Relaxed point defects in Y3O4Br (Cmcm)

Each is one defect in a periodic cell, named by the atoms that it adds and removes. Nearby atoms may have rearranged, and its site needn't be the most stable one. Unless it was free, the lattice is the bulk crystal's, which may come from another functional.

O in place of one Y atom (Br10O41Y29, charge -5), loosely relaxed in r2SCAN:
80
Lattice="0 0 -11.6143 0 11.7234 0 10.1593 5.8617 0" pbc="T T T"
Br 2.181 5.908 -11.485
Br 10.155 5.88 -11.476
Br 6.064 5.958 -11.546
Br 4.09 11.821 -11.546
Br 7.966 11.772 -11.48
O 4.122 3.254 -10.58
O 10.155 9.038 -10.605
O 6.03 9.112 -10.577
O 1.977 9.162 -10.605
O 8.17 15.026 -10.605
Y 3.987 8.168 -10.466
Y 6.163 14.026 -10.462
Y 2.085 2.282 -10.431
Y 8.07 8.143 -10.43
Y 10.154 13.957 -10.403
O 2.083 3.747 -8.775
O 8.068 9.607 -8.774
Y 10.155 10.357 -8.776
O 6.143 3.736 -8.735
Y 4.1 4.598 -8.709
O 8.111 6.743 -8.72
O 4.049 6.773 -8.747
O 4.008 9.597 -8.736
Y 2.001 10.451 -8.71
Y 6.052 10.46 -8.711
O 10.158 12.53 -8.74
O 2.045 12.606 -8.719
O 6.098 12.634 -8.744
O 10.155 15.429 -8.708
Y 8.15 16.31 -8.707
O 10.156 8.971 -7.119
Y 1.997 2.323 -6.971
Y 4.013 8.139 -6.998
Y 8.158 8.182 -6.971
Y 10.155 13.917 -7.042
Y 6.141 14.001 -6.997
O 4.117 3.25 -6.903
O 6.035 9.11 -6.904
O 1.989 9.13 -6.845
O 8.162 14.994 -6.841
Br 2.165 5.867 -5.964
Br 5.997 5.887 -5.992
Br 4.157 11.75 -5.983
Br 7.984 11.731 -5.964
Br 10.155 5.894 -5.877
O 10.156 14.171 -4.932
O 2.298 2.548 -4.839
O 7.857 8.407 -4.838
O 4.014 8.626 -4.783
O 6.137 14.487 -4.782
Y 4.094 3.741 -4.637
Y 6.059 9.6 -4.637
Y 1.826 9.612 -4.522
Y 8.327 15.477 -4.514
Y 2.066 1.442 -2.992
Y 8.089 7.302 -2.989
O 4.04 5.169 -2.916
O 7.654 5.174 -2.945
Y 4.045 7.332 -2.913
O 2.036 8.089 -2.916
O 6.03 8.206 -2.871
O 2.492 11.033 -2.946
O 6.113 11.027 -2.917
Y 10.153 13.124 -2.902
Y 6.103 13.191 -2.915
O 8.112 13.948 -2.917
O 4.121 14.072 -2.872
O 10.152 15.805 -2.924
O 10.157 7.791 -2.695
O 10.148 11.098 -2.51
Y 10.154 9.444 -1.308
Y 1.814 9.643 -1.342
Y 8.327 15.501 -1.341
Y 4.113 3.776 -1.217
Y 6.039 9.636 -1.215
O 3.996 8.67 -1.056
O 6.158 14.531 -1.055
O 2.116 2.754 -1.035
O 8.035 8.612 -1.034
O 10.152 14.194 -0.904

O in place of one Y atom (Br10O41Y29, charge -4, atomic moments summing to 0.9 μB), loosely relaxed in r2SCAN:
80
Lattice="0 0 -11.6143 0 11.7234 0 10.1593 5.8617 0" pbc="T T T"
Br 6.107 5.929 -11.584
Br 4.044 11.787 -11.577
Br 2.183 5.91 -11.485
Br 7.964 11.773 -11.482
Br 10.158 5.889 -11.393
O 4.105 3.228 -10.591
O 1.992 9.134 -10.603
O 6.047 9.088 -10.591
O 10.156 9.073 -10.622
O 8.158 14.998 -10.603
Y 4.018 8.137 -10.461
Y 6.135 13.999 -10.459
Y 2.06 2.272 -10.433
Y 8.095 8.134 -10.433
Y 10.155 13.962 -10.399
O 2.071 3.743 -8.778
O 6.129 3.719 -8.751
O 4.089 6.747 -8.752
O 4.023 9.58 -8.751
O 8.082 9.605 -8.778
Y 10.156 10.37 -8.775
O 6.06 12.608 -8.751
Y 4.088 4.576 -8.733
O 8.103 6.734 -8.71
Y 2.016 10.442 -8.728
Y 6.065 10.437 -8.735
O 2.053 12.597 -8.709
O 10.155 12.553 -8.734
O 10.156 15.42 -8.704
Y 8.137 16.303 -8.727
O 10.155 8.981 -7.12
Y 1.983 2.319 -6.98
Y 4.051 8.117 -7.03
Y 8.17 8.179 -6.981
Y 10.157 13.941 -7.028
Y 6.103 13.979 -7.029
O 4.1 3.251 -6.91
O 2.018 9.113 -6.87
O 6.052 9.113 -6.912
O 8.134 14.974 -6.87
Br 6.021 5.877 -5.97
Br 4.128 11.74 -5.959
Br 2.119 5.904 -5.93
Br 8.031 11.768 -5.925
Br 10.155 5.883 -5.748
O 10.155 14.376 -4.89
O 2.273 2.575 -4.847
O 7.878 8.44 -4.848
O 4.042 8.615 -4.803
O 6.107 14.478 -4.802
Y 4.068 3.749 -4.65
Y 1.991 9.59 -4.604
Y 6.08 9.611 -4.65
Y 8.159 15.452 -4.604
Y 2.052 1.463 -3.012
O 7.764 5.17 -2.986
Y 8.098 7.325 -3.013
O 2.386 11.03 -2.985
O 4.058 5.164 -2.919
Y 4.056 7.32 -2.918
O 2.05 8.132 -2.936
O 6.035 8.202 -2.89
O 6.095 11.025 -2.918
Y 6.093 13.181 -2.919
Y 10.154 13.155 -2.934
O 8.099 13.994 -2.936
O 4.115 14.065 -2.889
O 10.155 7.81 -2.714
O 10.151 11.143 -2.511
O 10.153 15.758 -2.469
Y 10.155 9.463 -1.32
Y 1.935 9.653 -1.284
Y 8.212 15.515 -1.284
Y 4.084 3.764 -1.221
Y 6.065 9.624 -1.221
O 4.023 8.644 -1.057
O 6.126 14.506 -1.056
O 2.102 2.752 -1.045
O 8.049 8.614 -1.045
O 10.154 14.218 -0.945

Y in place of one O atom (Br10O39Y31, charge +3), loosely relaxed in r2SCAN:
80
Lattice="0 0 -11.6143 0 11.7234 0 10.1593 5.8617 0" pbc="T T T"
Br 6.149 5.896 -11.575
Br 10.143 5.94 -11.54
O 4.044 3.231 -10.6
O 2.099 9.118 -10.603
O 8.151 14.709 -10.586
Y 0.152 8.172 -10.532
O 6.114 9.18 -10.466
Y 6.007 14.002 -10.543
Y 2.135 2.088 -10.421
Y 4.071 8.007 -10.432
Y 8.062 8.063 -10.369
Y 8.211 11.597 -9.691
O 6.391 12.382 -8.911
O 9.949 12.436 -8.854
O 3.987 6.563 -8.753
Y 8.135 16.177 -8.752
O 2.12 3.455 -8.675
O 6.115 3.556 -8.74
Y 4.108 4.428 -8.674
O 8.122 6.652 -8.701
O 0.004 9.442 -8.732
Y 2.013 10.293 -8.65
O 2.196 12.42 -8.729
O 3.967 9.314 -8.643
O 8.145 9.696 -8.634
Y 5.829 10.214 -8.445
Y 0.31 4.399 -8.322
Y 3.988 7.846 -6.954
Y 6.149 13.865 -6.999
Y 10.129 13.889 -6.983
Y 2.141 1.981 -6.947
Y 8.135 7.95 -6.94
O 8.132 14.87 -6.882
O 0.054 2.957 -6.792
O 4.116 3.053 -6.845
O 6.07 8.831 -6.82
O 1.999 8.914 -6.829
Br 1.927 5.731 -6.006
Br 4.232 11.588 -6.043
Br 6.07 5.763 -5.876
Br 0.065 11.625 -5.891
Br 8.166 11.655 -5.91
O 2.072 2.615 -4.759
O 4.045 8.482 -4.768
O 6.117 14.359 -4.812
O 10.152 14.38 -4.798
O 8.138 8.501 -4.747
Y 0.032 3.603 -4.587
Y 4.089 3.644 -4.629
Y 2.028 9.517 -4.628
Y 6.077 9.467 -4.595
Y 8.13 15.424 -4.626
O 0.068 5.08 -2.964
O 4.022 5.087 -2.967
O 6.025 10.927 -2.965
O 2.093 10.96 -2.961
Y 2.049 1.383 -2.856
O 0.011 2.232 -2.865
O 8.148 5.106 -2.93
Y 4.058 7.238 -2.874
Y 0.01 7.264 -2.914
O 2.034 8.113 -2.91
O 6.101 8.087 -2.869
Y 6.096 13.111 -2.911
O 4.074 13.973 -2.896
O 8.133 14.014 -2.931
Y 8.135 7.253 -2.828
Y 0.023 3.74 -1.237
Y 4.019 3.748 -1.24
Y 2.097 9.606 -1.247
Y 6.078 9.571 -1.214
Y 8.138 15.45 -1.234
O 0.038 8.664 -1.071
O 6.078 14.531 -1.076
O 2.007 2.728 -0.986
O 4.09 8.58 -1.021
O 8.142 8.615 -0.958
Br 8.072 11.888 -0.739
Br 2.012 5.949 -0.065
Br 4.128 11.781 -0.042

Y in place of one O atom (Br10O39Y31, charge +4, atomic moments summing to 0.5 μB), loosely relaxed in r2SCAN:
80
Lattice="0 0 -11.6143 0 11.7234 0 10.1593 5.8617 0" pbc="T T T"
Br 1.937 5.89 -11.606
Br 6.204 5.808 -11.53
Br 10.109 5.886 -11.506
O 3.953 3.267 -10.608
O 2.169 9.16 -10.61
Y 0.275 8.196 -10.517
O 6.092 9.026 -10.498
Y 5.863 14.024 -10.525
Y 2.084 2.08 -10.438
Y 4.092 7.989 -10.433
Y 8.072 8.058 -10.392
O 8.141 14.373 -10.422
Y 8.171 12.162 -9.549
O 8.257 9.975 -9.029
O 6.21 12.447 -8.835
O 10.107 12.511 -8.796
O 2.02 3.474 -8.713
O 6.059 3.607 -8.746
Y 4.029 4.457 -8.667
O 3.99 6.583 -8.738
O 8.114 6.655 -8.706
O 4.033 9.343 -8.656
O 0.037 9.505 -8.742
O 2.188 12.451 -8.737
Y 8.123 16.162 -8.747
Y 5.94 10.198 -8.553
Y 2.078 10.325 -8.646
Y 0.219 4.458 -8.301
Y 2.092 2.008 -6.968
Y 4.046 7.894 -6.975
Y 0.026 8.09 -6.972
Y 6.077 13.905 -6.987
O 6.183 8.846 -6.878
O 8.122 14.853 -6.911
O 4.056 3.093 -6.847
Y 8.14 7.789 -6.846
O 10.129 8.813 -6.813
O 2.048 8.953 -6.827
Br 8.192 11.638 -6.076
Br 1.917 5.734 -6.031
Br 4.213 11.603 -6.018
Br 0.044 11.605 -5.853
Br 6.077 5.76 -5.828
O 2.046 2.62 -4.776
O 0.003 8.517 -4.779
O 4.087 8.493 -4.782
O 6.1 14.355 -4.795
O 8.138 8.477 -4.721
Y 0.015 3.603 -4.612
Y 4.061 3.646 -4.625
Y 2.061 9.517 -4.623
Y 6.109 9.478 -4.606
Y 8.124 15.383 -4.614
O 0.067 5.061 -2.977
O 3.995 5.086 -2.961
O 6.061 10.913 -2.959
O 2.111 10.953 -2.96
Y 2.04 1.371 -2.887
O 0.003 2.224 -2.884
O 8.142 5.04 -2.898
Y 0.029 7.248 -2.899
Y 4.083 7.237 -2.903
O 2.054 8.104 -2.912
O 6.126 8.076 -2.871
Y 6.08 13.09 -2.896
O 4.058 13.972 -2.898
O 8.131 13.962 -2.908
Y 8.14 7.202 -2.817
Y 0.02 3.712 -1.281
Y 3.996 3.743 -1.258
Y 2.129 9.601 -1.261
Y 6.093 9.541 -1.216
Y 8.134 15.388 -1.223
O 1.99 2.71 -1.009
O 4.101 8.543 -1.036
O 8.17 8.573 -0.952
O 0.051 8.656 -1.046
O 6.063 14.494 -1.048
Br 8.135 11.744 -0.633
Br 4.137 11.777 -0.025

Y in place of one Br atom (Br9O40Y31, charge +4), relaxed in r2SCAN:
80
Lattice="0 0 -11.6143 0 11.7234 0 10.1593 5.8617 0" pbc="T T T"
O 0.002 2.005 -11.008
Y 2.199 2.283 -10.551
O 4.124 3.305 -10.627
Y 7.962 8.141 -10.552
O 6.036 9.161 -10.626
O 2.092 9.089 -10.464
O 8.067 14.945 -10.464
Y 4.067 8.037 -10.424
Y 0.001 8.181 -10.372
Y 6.092 13.897 -10.422
Y 10.158 17.501 -10.261
O 8.429 6.497 -9.058
O 1.727 12.361 -9.056
O 1.894 3.608 -8.806
O 8.265 9.464 -8.804
O 10.158 15.64 -8.772
O 5.968 3.529 -8.655
Y 3.995 4.469 -8.693
O 4.107 6.607 -8.732
O 0 6.795 -8.699
O 4.19 9.391 -8.654
Y 6.165 10.327 -8.695
O 6.058 12.465 -8.73
Y 2.266 10.264 -8.521
Y 7.893 16.124 -8.522
Y 10.157 10.522 -8.406
Y 1.982 2.102 -7.05
Y 4.138 7.936 -6.979
Y 8.177 7.961 -7.047
Y 0.001 8.141 -7.008
Y 6.023 13.799 -6.981
O 3.968 3.087 -6.876
O 6.19 8.948 -6.875
O -0.001 3.094 -6.837
O 2.076 8.936 -6.819
O 8.084 14.796 -6.819
Br 3.951 11.636 -6.051
Br 6.206 5.769 -6.048
Br 1.926 5.808 -5.859
Br -0.001 11.664 -5.908
Br 8.231 11.667 -5.86
O 2.04 2.605 -4.838
O 4.026 8.522 -4.753
O 8.117 8.467 -4.837
O -0.001 8.568 -4.832
O 6.131 14.381 -4.754
Y 4.055 3.656 -4.652
Y 6.101 9.517 -4.653
Y 10.158 9.405 -4.623
Y 2.031 9.546 -4.592
Y 8.126 15.406 -4.591
Y 0 7.056 -3.23
O 0 4.948 -2.973
O 4.074 5.125 -3.002
O 6.081 10.987 -3.002
Y 2.101 1.393 -2.931
O -0.001 2.125 -2.886
O 8.048 5.1 -2.917
Y 4 7.278 -2.87
Y 8.057 7.253 -2.931
O 6.04 8.127 -2.936
O 2.117 10.964 -2.918
Y 6.158 13.139 -2.869
O 4.118 13.988 -2.936
O 1.852 8.132 -2.777
O 8.307 13.99 -2.775
Y 4.126 3.766 -1.274
Y 10.157 9.46 -1.263
Y 6.033 9.628 -1.273
Y 2.091 9.675 -1.172
Y 8.067 15.535 -1.171
O 2.102 2.802 -1.105
O 8.055 8.659 -1.106
O 4.043 8.594 -1.035
O 6.115 14.452 -1.033
O 10.158 15.95 -0.338
Br 6.185 5.944 -0.055
Br 3.971 11.811 -0.051
Br 1.868 5.931 -0.011
Br 8.283 11.776 0.001
